Relaxed structures from a DFT study of the aqueous equilibrium [Zr(OH)4(H2O)2] + C2H6O2 ⇌ [Zr(C2H5O2)(OH)3(H2O)] + 2 H2O; ligand, in any protonation state: ethylene glycol

They can include metastable forms and fragments. Learned potentials proposed many of the starting structures.

A dissolved species (2 C, 12 H, 7 O and 1 Zr atoms, singlet), relaxed in B3LYP-D4 in a continuum of water:
22
pbc="F F F"
Zr -0.793 -0.852 -1.015
O 1.45 1.177 1.158
C 0.308 1.592 1.935
C -0.706 0.462 1.989
O -1.174 0.086 0.725
H 0.628 1.845 2.959
H -0.137 2.488 1.469
H -1.544 0.807 2.622
H -0.245 -0.404 2.503
O 0.482 -1.713 -2.401
O 0.52 1.094 -1.387
O -1.823 -2.535 -0.556
O -2.128 -0.018 -2.277
O 1.141 -1.394 0.226
H 0.113 -1.848 -3.287
H -1.794 -3.335 -1.099
H 1.193 1.01 -2.08
H 1.488 -0.586 0.67
H -2.072 0.864 -2.669
H 2.218 1.725 1.379
H 1.009 1.272 -0.545
H 1.866 -1.737 -0.321

A dissolved species (2 C, 12 H, 7 O and 1 Zr atoms, singlet), relaxed in B3LYP-D4 in a continuum of water:
22
pbc="F F F"
Zr 0.817 0.197 1.402
O 0.879 0.316 -0.953
C -0.075 0.807 -1.914
C -1.227 -0.155 -2.141
O -1.966 -0.446 -0.955
H 0.44 0.991 -2.868
H -0.436 1.765 -1.52
H -1.889 0.294 -2.904
H -0.849 -1.109 -2.545
O -1.002 1.117 0.943
O -0.475 -1.721 0.872
O 0.456 -0.208 3.338
O 1.918 1.86 1.671
O 2.364 -1.053 1.008
H -1.084 -1.475 0.125
H -1.558 1.37 1.695
H -0.048 -0.961 3.677
H 1.573 2.756 1.785
H 2.522 -1.719 0.327
H -1.796 0.268 -0.277
H 1.405 -0.401 -1.342
H 0.03 -2.493 0.575

A dissolved species (2 C, 10 H, 6 O and 1 Zr atoms, singlet), relaxed in B3LYP-D4 in a continuum of water:
19
pbc="F F F"
Zr 0.283 -0.747 -1.005
O -1.217 -0.118 0.717
C -0.597 0.662 1.763
C 0.796 0.072 1.914
O 1.341 -0.147 0.634
H -1.183 0.585 2.691
H -0.552 1.716 1.442
H 0.734 -0.884 2.469
H 1.422 0.761 2.508
O 0.305 -2.723 -0.576
O 1.703 -0.745 -2.441
O 0.169 1.6 -1.432
O -1.46 -0.798 -2.045
H -2.342 -0.506 -1.778
H 2.06 0.039 -2.878
H 0.935 -3.118 0.044
H -0.656 1.92 -1.83
H -2.085 0.244 0.48
H 0.344 2.188 -0.679

A dissolved species (2 C, 10 H, 6 O and 1 Zr atoms, singlet), relaxed in B3LYP-D4 in a continuum of water:
19
pbc="F F F"
Zr 0.666 0.28 1.218
O -0.871 -1.204 0.078
C -0.898 -1.091 -1.36
C -0.806 0.371 -1.75
O 0.317 0.976 -1.076
H -0.027 -1.651 -1.73
H -1.815 -1.549 -1.758
H -1.698 0.921 -1.418
H -0.698 0.484 -2.839
O 1.99 1.76 1.584
O 2.004 -0.935 0.3
O -1.046 1.34 1.453
O 0.51 -0.714 2.968
H -1.797 1.508 0.869
H 1.984 -1.418 -0.536
H 1.727 2.623 1.935
H -1.765 -1.057 0.428
H 1.095 -1.445 3.214
H 1.129 0.799 -1.579

A dissolved species with 12 outer waters (2 C, 34 H, 18 O and 1 Zr atoms, singlet), relaxed in B3LYP-D4 in a continuum of water:
55
pbc="F F F"
Zr 0.573 0.478 -0.483
O -1.399 -0.165 0.544
C -1.564 0.286 1.895
C -0.181 0.204 2.518
O 0.76 0.724 1.595
H -2.286 -0.354 2.425
H -1.935 1.325 1.89
H 0.067 -0.849 2.746
H -0.159 0.772 3.464
O 1.209 -1.463 -0.534
O 2.219 1.497 -0.902
O -0.636 2.425 -0.688
O -0.424 0.177 -2.287
H -0.404 -0.736 -2.638
H 2.321 2.188 -1.596
H 2.061 -1.76 -0.131
H -1.538 2.278 -1.056
H -2.27 -0.377 0.109
H -0.703 3.102 0.042
O -0.665 4.261 1.245
H 0.123 3.94 1.758
H -1.414 4.186 1.856
O 0.007 -2.625 -2.739
H 0.546 -2.34 -1.964
H -0.834 -2.928 -2.338
O 3.258 -0.047 2.361
H 2.349 0.25 2.096
H 3.212 -0.174 3.32
O -0.42 -3.149 0.801
H 0.15 -2.487 0.314
H -0.841 -2.628 1.503
O 1.822 -4.342 1.952
H 1.743 -4.296 2.917
H 0.969 -3.984 1.609
O -2.799 1.425 -2.135
H -3.325 0.785 -1.621
H -1.978 0.904 -2.34
O 1.494 3.154 2.46
H 2.311 3.418 2.01
H 1.289 2.245 2.111
O -3.643 -0.919 -0.658
H -4.373 -1.077 -0.039
H -3.293 -1.815 -0.895
O 3.447 -2.346 0.837
H 2.953 -3.058 1.303
H 3.435 -1.575 1.453
O -2.313 -3.242 -1.191
H -2.761 -4.1 -1.251
H -1.7 -3.311 -0.416
O 2.291 3.339 -2.985
H 1.532 2.91 -3.456
H 1.95 4.197 -2.689
O 0.28 1.941 -4.202
H 0.005 1.281 -3.508
H -0.52 2.453 -4.392

A dissolved species with 12 outer waters (2 C, 34 H, 18 O and 1 Zr atoms, singlet), relaxed in B3LYP-D4 in a continuum of water:
55
pbc="F F F"
Zr 0.535 0.631 -0.036
O -1.072 1.625 1.377
C -0.58 1.879 2.71
C 0.53 0.876 2.997
O 1.34 0.771 1.841
H -1.404 1.804 3.434
H -0.184 2.906 2.718
H 0.096 -0.111 3.24
H 1.124 1.211 3.865
O -0.163 -1.26 0.219
O 2.185 0.178 -1.157
O 1.166 2.858 -0.344
O -0.869 1.147 -1.466
H -1.122 2.076 -1.568
H 1.976 0.146 -2.116
H 0.456 -1.974 0.513
H 0.412 3.482 -0.197
H -1.971 1.15 1.388
H 1.878 3.093 0.3
O -3.275 -0.018 -1.417
H -3.859 0.392 -2.072
H -2.396 0.451 -1.497
O 3.579 -2.045 -0.475
H 3.092 -1.218 -0.734
H 4.354 -1.736 0.018
O 1.624 -3.173 1.044
H 2.396 -2.842 0.518
H 1.437 -4.056 0.693
O -3.347 0.377 1.337
H -3.04 -0.515 1.646
H -3.474 0.262 0.367
O 3.172 2.797 1.521
H 3.772 2.39 0.854
H 2.587 2.046 1.785
O -1.839 -2.387 -1.566
H -2.485 -1.653 -1.669
H -1.183 -2.003 -0.92
O 0.721 0.231 -3.66
H 0.407 -0.698 -3.759
H 0.088 0.624 -3.021
O 4.517 1.46 -0.531
H 4.765 2.048 -1.26
H 3.685 1.013 -0.833
O -2.151 -1.974 2.006
H -1.407 -1.701 1.416
H -2.576 -2.712 1.514
O -3.234 -3.9 0.268
H -2.851 -4.788 0.334
H -2.737 -3.458 -0.464
O -0.295 -2.366 -3.838
H 0.382 -3.049 -3.72
H -0.86 -2.422 -3.026
O -1.223 4.083 0.089
H -1.377 3.255 0.595
H -1.3 4.797 0.74

A dissolved species with 12 outer waters (2 C, 36 H, 19 O and 1 Zr atoms, singlet), relaxed in B3LYP-D4 in a continuum of water:
58
pbc="F F F"
Zr -1.299 -0.437 -0.077
O 0.47 1.041 2.846
C -0.679 1.815 3.208
C -1.932 1.087 2.749
O -1.945 0.875 1.358
H -0.717 1.953 4.302
H -0.62 2.809 2.731
H -2.804 1.697 3.048
H -2.008 0.123 3.284
O 0.06 -1.674 -1.113
O 0.642 0.829 0.19
O -2.718 -1.854 0.169
O -2.021 0.48 -1.67
O -0.217 -1.418 1.852
H -0.312 -2.278 -1.79
H -2.763 -2.377 0.994
H 1.515 0.393 0.012
H 0.131 -0.679 2.405
H -2.006 1.411 -1.983
H 1.308 1.448 3.198
H 0.666 1.065 1.157
H 0.572 -1.942 1.569
O -0.852 -3.196 -3.326
H -0.435 -4.058 -3.469
H -0.44 -2.584 -3.988
O 1.642 -0.255 -2.786
H 1.41 0.691 -2.676
H 1.036 -0.739 -2.157
O -1.763 3.204 -2.293
H -0.79 3.073 -2.28
H -1.999 3.366 -1.348
O 2.814 2.122 3.534
H 3.302 2.005 2.678
H 3.327 1.627 4.191
O 0.313 -1.314 -4.937
H 0.866 -0.878 -4.24
H 0.944 -1.647 -5.593
O 0.917 2.425 -2.06
H 1.641 3.067 -1.995
H 0.824 2.042 -1.159
O 3.095 -0.294 -0.353
H 2.864 -0.311 -1.306
H 2.866 -1.191 -0.015
O -2.462 3.356 0.372
H -1.898 3.93 0.912
H -2.261 2.436 0.692
O 4.07 1.831 1.123
H 3.728 1.083 0.581
H 3.921 2.622 0.582
O 1.853 -2.59 0.519
H 2.062 -3.532 0.446
H 1.184 -2.378 -0.209
O -2.337 -2.963 2.786
H -1.505 -2.473 2.601
H -2.071 -3.893 2.851
O -3.421 -3.117 -2.17
H -2.561 -3.148 -2.638
H -3.205 -2.685 -1.309

A dissolved species with 12 outer waters (2 C, 36 H, 19 O and 1 Zr atoms, singlet), relaxed in B3LYP-D4 in a continuum of water:
58
pbc="F F F"
Zr -0.787 0.3 0.8
O 1.514 2.462 2.779
C 0.473 2.73 3.738
C -0.463 1.537 3.807
O -1.068 1.252 2.571
H 0.916 2.901 4.733
H -0.077 3.636 3.433
H -1.236 1.767 4.563
H 0.098 0.656 4.167
O 0.25 -0.462 -0.88
O 0.395 2.308 0.292
O -1.628 -1.445 1.358
O -2.309 1.043 -0.297
O 1.276 -0.114 1.743
H -0.283 -0.425 -1.694
H -1.888 -2.13 0.705
H 1.115 2.125 -0.36
H 1.634 0.688 2.18
H -2.161 1.825 -0.87
H 2.247 3.083 2.906
H 0.85 2.558 1.132
H 2.031 -0.55 1.251
O 0.409 -3.116 -1.124
H -0.539 -3.343 -1.001
H 0.426 -2.131 -0.953
O 2.335 -3.908 0.594
H 2.892 -4.562 0.146
H 1.587 -3.729 -0.035
O -2.792 3.373 2.078
H -2.185 2.609 2.229
H -3.133 3.223 1.184
O -3.068 -0.931 -2.067
H -2.883 -0.226 -1.396
H -2.341 -0.806 -2.723
O -0.956 -0.518 -3.774
H -0.271 -1.222 -3.852
H -0.489 0.347 -3.806
O 0.132 -2.378 3.273
H -0.586 -2.161 2.631
H 0.79 -1.694 3.059
O 2.016 1.316 -1.651
H 1.486 0.51 -1.372
H 2.952 1.072 -1.609
O -2.339 -3.168 -0.745
H -2.68 -2.397 -1.279
H -3.052 -3.823 -0.72
O 3.27 -1.35 0.504
H 3.026 -2.311 0.557
H 4.093 -1.268 1.008
O 0.247 1.992 -3.615
H 0.597 2.44 -4.4
H 1.026 1.818 -3.033
O -1.369 3.321 -1.726
H -0.859 2.916 -2.462
H -0.753 3.269 -0.971
O 0.852 -2.625 -3.795
H 0.559 -3.364 -4.349
H 0.702 -2.923 -2.863
